Relaxed structures: F-43m VFeSb(110) on F-43m InSb(110)

4 cells of VFeSb(110) on 3 of InSb(110), with [1-10] along [1-1-2]; the film is strained by −1.5% and −1.5% in the plane and +1.9% along its normal. The learned potential PET-MAD placed the film on the substrate, for up to three pairs of terminations. DFT then relaxed up to 6 Å on each side of the interface, with the rest of the substrate held and the rest of the film rigid, and the same atoms of each slab alone.

The interface (44 Fe, 30 In, 74 Sb and 44 V atoms), relaxed in r2SCAN+rVV10:
192
Lattice="4.6157 6.5275 0 -9.2313 6.5275 0 0 0 57.6" pbc="T T F"
Sb -4.616 5.098 6.805
Sb 0 5.098 6.805
Sb -4.616 11.625 6.805
In -2.311 3.734 7.622
In 2.305 3.734 7.622
In -2.311 10.262 7.622
In -4.609 6.472 9.306
In 0.006 6.472 9.306
In -4.609 13 9.306
Sb -6.917 8.11 9.4
Sb -2.302 8.11 9.4
Sb 2.314 8.11 9.4
In -2.308 3.264 11.675
In 2.308 3.264 11.675
Sb -4.616 4.896 11.675
Sb 0 4.896 11.675
In -2.308 9.791 11.675
Sb -4.616 11.423 11.675
In 0 0 13.982
Sb -2.308 1.632 13.982
In -4.616 6.527 13.982
In 0 6.527 13.982
Sb -6.924 8.159 13.982
Sb -2.308 8.159 13.982
In -2.308 3.264 16.29
In 2.308 3.264 16.29
Sb -4.616 4.896 16.29
Sb 0 4.896 16.29
In -2.308 9.791 16.29
Sb -4.616 11.423 16.29
In 0 0 18.598
Sb -2.308 1.632 18.598
In -4.616 6.527 18.598
In 0 6.527 18.598
Sb -6.924 8.159 18.598
Sb -2.308 8.159 18.598
In -2.308 3.264 20.906
In 2.308 3.264 20.906
Sb -4.616 4.896 20.906
Sb 0 4.896 20.906
In -2.308 9.791 20.906
Sb -4.616 11.423 20.906
In 0 0 23.214
Sb -2.308 1.632 23.214
In -4.616 6.527 23.214
In 0 6.527 23.214
Sb -6.924 8.159 23.214
Sb -2.308 8.159 23.214
In -2.189 9.898 25.431
Sb -4.597 11.368 25.445
In 2.243 3.313 25.466
In -2.15 3.064 25.629
Sb -4.511 4.999 25.618
Sb 0.067 5.15 25.706
In -4.944 7.177 27.508
Sb 1.765 7.507 27.601
Sb -2.12 8.056 27.624
In -2.114 5.133 27.79
In -5.084 12.301 28.039
Sb -7.275 8.735 28.085
Sb -5.894 5.238 29.78
Sb -1.262 2.123 29.91
Sb 1.015 5.31 29.894
V -1.23 7.03 30.026
Fe 0.874 7.858 29.976
Sb -3.648 8.799 29.981
Fe -3.78 11.285 30.033
V -3.611 3.737 30.139
Fe -1.39 4.612 30.106
V -8.158 7.025 30.097
Fe -5.938 7.786 30.091
V -5.973 10.321 30.098
Fe -0.215 1.358 32.039
V -0.203 3.796 32.025
Fe -4.809 4.582 31.997
Fe 2.103 4.612 32.038
V -4.829 7.015 31.952
V 2.095 7.046 32.007
Fe -2.515 7.905 31.982
V -2.485 10.359 32.01
Sb -2.503 5.457 32.094
Sb -7.109 8.681 32.101
Sb -0.2 8.662 32.078
Sb -4.822 11.965 32.115
Sb -1.334 2.147 34.1
V -3.64 3.778 34.121
Fe -1.366 4.618 34.115
Sb -5.93 5.411 34.087
Sb 0.975 5.405 34.102
V -1.34 7.05 34.129
V -8.256 7.051 34.127
Fe -5.98 7.877 34.123
Fe 0.945 7.874 34.106
Sb -3.637 8.662 34.073
V -5.948 10.302 34.137
Fe -3.654 11.137 34.114
Fe -0.204 1.35 36.165
V -0.176 3.777 36.166
Fe -4.82 4.614 36.165
Fe 2.104 4.614 36.165
Sb -2.478 5.405 36.164
V -4.792 7.04 36.166
V 2.132 7.04 36.166
Fe -2.512 7.878 36.165
Sb -7.094 8.669 36.164
Sb -0.17 8.669 36.164
V -2.484 10.304 36.166
Sb -4.786 11.932 36.164
Sb -1.324 2.141 38.231
V -3.638 3.777 38.232
Fe -1.358 4.614 38.232
Sb -5.94 5.405 38.231
Sb 0.984 5.405 38.231
V -8.253 7.04 38.232
V -1.33 7.04 38.232
Fe -5.974 7.878 38.232
Fe 0.95 7.878 38.232
Sb -3.632 8.669 38.231
V -5.946 10.304 38.232
Fe -3.666 11.142 38.232
Fe -0.204 1.35 40.299
V -0.176 3.777 40.299
Fe -4.82 4.614 40.299
Fe 2.104 4.614 40.299
Sb -2.478 5.405 40.298
V -4.792 7.04 40.299
V 2.132 7.04 40.299
Fe -2.512 7.878 40.299
Sb -7.094 8.669 40.298
Sb -0.17 8.669 40.298
V -2.484 10.304 40.299
Sb -4.786 11.932 40.298
Sb -1.324 2.141 42.365
V -3.638 3.777 42.366
Fe -1.358 4.614 42.365
Sb -5.94 5.405 42.365
Sb 0.984 5.405 42.365
V -8.253 7.04 42.366
V -1.33 7.04 42.366
Fe -5.974 7.878 42.365
Fe 0.95 7.878 42.365
Sb -3.632 8.669 42.365
V -5.946 10.304 42.366
Fe -3.666 11.142 42.365
Fe -0.204 1.35 44.432
V -0.176 3.777 44.433
Fe -4.82 4.614 44.432
Fe 2.104 4.614 44.432
Sb -2.478 5.405 44.431
V -4.792 7.04 44.433
V 2.132 7.04 44.433
Fe -2.512 7.878 44.432
Sb -7.094 8.669 44.431
Sb -0.17 8.669 44.431
V -2.484 10.304 44.433
Sb -4.786 11.932 44.431
V -3.606 3.756 46.447
Fe -1.327 4.59 46.43
V -8.222 7.02 46.447
V -1.298 7.02 46.447
Fe -5.943 7.854 46.43
Fe 0.981 7.854 46.43
V -5.914 10.283 46.447
Fe -3.635 11.117 46.43
Sb -1.292 2.117 46.543
Sb -5.907 5.381 46.543
Sb 1.016 5.381 46.543
Sb -3.6 8.645 46.543
Sb -2.459 5.392 48.459
Sb -7.074 8.656 48.459
Sb -0.151 8.656 48.459
Sb -4.767 11.92 48.459
Fe -0.143 1.306 48.592
Fe -4.758 4.569 48.592
Fe 2.165 4.569 48.592
Fe -2.451 7.833 48.592
V -0.158 3.766 48.68
V -4.773 7.03 48.68
V 2.15 7.03 48.68
V -2.466 10.294 48.68
V -3.513 3.691 50.408
Fe -1.275 4.554 50.414
V -8.129 6.955 50.408
V -1.206 6.955 50.408
Fe -5.891 7.818 50.414
Fe 1.033 7.818 50.414
V -5.821 10.218 50.408
Fe -3.583 11.082 50.414
Sb -1.169 2.031 50.839
Sb -5.785 5.295 50.839
Sb 1.138 5.295 50.839
Sb -3.477 8.559 50.839

The strained slab of F-43m VFeSb(110) alone (44 Fe, 44 Sb and 44 V atoms), relaxed in r2SCAN+rVV10:
132
Lattice="4.6157 6.5275 0 -9.2313 6.5275 0 0 0 34.56" pbc="T T F"
Sb -1.204 2.055 6.704
Sb -5.819 5.319 6.704
Sb 1.105 5.32 6.704
Sb -3.51 8.584 6.704
V -3.6 3.75 7.19
Fe -1.32 4.587 7.159
V -8.215 7.014 7.19
V -1.29 7.015 7.19
Fe -5.936 7.851 7.159
Fe 0.985 7.852 7.157
V -5.906 10.279 7.19
Fe -3.63 11.116 7.158
V -0.254 3.833 8.92
V -4.87 7.097 8.92
V 2.055 7.096 8.92
V -2.561 10.36 8.92
Fe -0.202 1.348 8.958
Fe -4.818 4.612 8.958
Fe 2.106 4.613 8.958
Fe -2.509 7.877 8.958
Sb -2.536 5.447 9.118
Sb -7.152 8.711 9.119
Sb -0.227 8.71 9.12
Sb -4.843 11.974 9.12
Sb -1.34 2.154 11.047
Sb -5.956 5.417 11.047
Sb 0.967 5.417 11.047
Sb -3.648 8.681 11.047
V -3.657 3.792 11.126
Fe -1.382 4.63 11.121
V -8.273 7.056 11.126
V -1.35 7.056 11.126
Fe -5.997 7.894 11.121
Fe 0.927 7.894 11.122
V -5.965 10.32 11.126
Fe -3.689 11.158 11.122
Fe -0.236 1.375 13.148
V -0.208 3.801 13.148
Fe -4.852 4.638 13.148
Fe 2.072 4.638 13.148
Sb -2.511 5.429 13.147
V -4.824 7.064 13.148
V 2.1 7.065 13.148
Fe -2.544 7.902 13.148
Sb -7.126 8.693 13.147
Sb -0.203 8.693 13.147
V -2.516 10.328 13.148
Sb -4.818 11.957 13.147
Sb -1.357 2.165 15.214
V -3.67 3.801 15.215
Fe -1.39 4.638 15.214
Sb -5.972 5.429 15.214
Sb 0.951 5.429 15.214
V -8.286 7.064 15.215
V -1.362 7.064 15.215
Fe -6.006 7.902 15.214
Fe 0.918 7.902 15.214
Sb -3.664 8.693 15.214
V -5.978 10.328 15.215
Fe -3.698 11.166 15.214
Fe -0.236 1.375 17.281
V -0.208 3.801 17.282
Fe -4.852 4.638 17.281
Fe 2.072 4.638 17.281
Sb -2.511 5.429 17.28
V -4.824 7.064 17.282
V 2.1 7.065 17.282
Fe -2.544 7.902 17.281
Sb -7.126 8.693 17.28
Sb -0.203 8.693 17.28
V -2.516 10.328 17.282
Sb -4.818 11.957 17.28
Sb -1.357 2.165 19.347
V -3.67 3.801 19.348
Fe -1.39 4.638 19.348
Sb -5.972 5.429 19.347
Sb 0.951 5.429 19.347
V -8.286 7.064 19.348
V -1.362 7.064 19.348
Fe -6.006 7.902 19.348
Fe 0.918 7.902 19.348
Sb -3.664 8.693 19.347
V -5.978 10.328 19.348
Fe -3.698 11.166 19.348
Fe -0.236 1.375 21.415
V -0.208 3.801 21.415
Fe -4.852 4.638 21.415
Fe 2.072 4.638 21.415
Sb -2.511 5.429 21.414
V -4.824 7.064 21.415
V 2.1 7.065 21.415
Fe -2.544 7.902 21.415
Sb -7.126 8.693 21.414
Sb -0.203 8.693 21.414
V -2.516 10.328 21.415
Sb -4.818 11.957 21.414
V -3.638 3.78 23.43
Fe -1.359 4.614 23.413
V -8.254 7.044 23.43
V -1.331 7.044 23.43
Fe -5.975 7.878 23.413
Fe 0.948 7.878 23.413
V -5.946 10.307 23.43
Fe -3.667 11.142 23.413
Sb -1.324 2.141 23.525
Sb -5.94 5.405 23.525
Sb 0.984 5.405 23.525
Sb -3.632 8.669 23.525
Sb -2.491 5.416 25.441
Sb -7.107 8.68 25.441
Sb -0.183 8.68 25.441
Sb -4.799 11.944 25.441
Fe -0.175 1.33 25.575
Fe -4.791 4.593 25.575
Fe 2.133 4.593 25.575
Fe -2.483 7.857 25.575
V -0.19 3.79 25.663
V -4.806 7.054 25.663
V 2.118 7.054 25.663
V -2.498 10.318 25.663
V -3.546 3.715 27.391
Fe -1.307 4.579 27.396
V -8.161 6.979 27.391
V -1.238 6.979 27.391
Fe -5.923 7.842 27.396
Fe 1 7.842 27.396
V -5.853 10.242 27.391
Fe -3.615 11.106 27.396
Sb -1.202 2.055 27.821
Sb -5.817 5.319 27.821
Sb 1.106 5.319 27.821
Sb -3.51 8.583 27.821
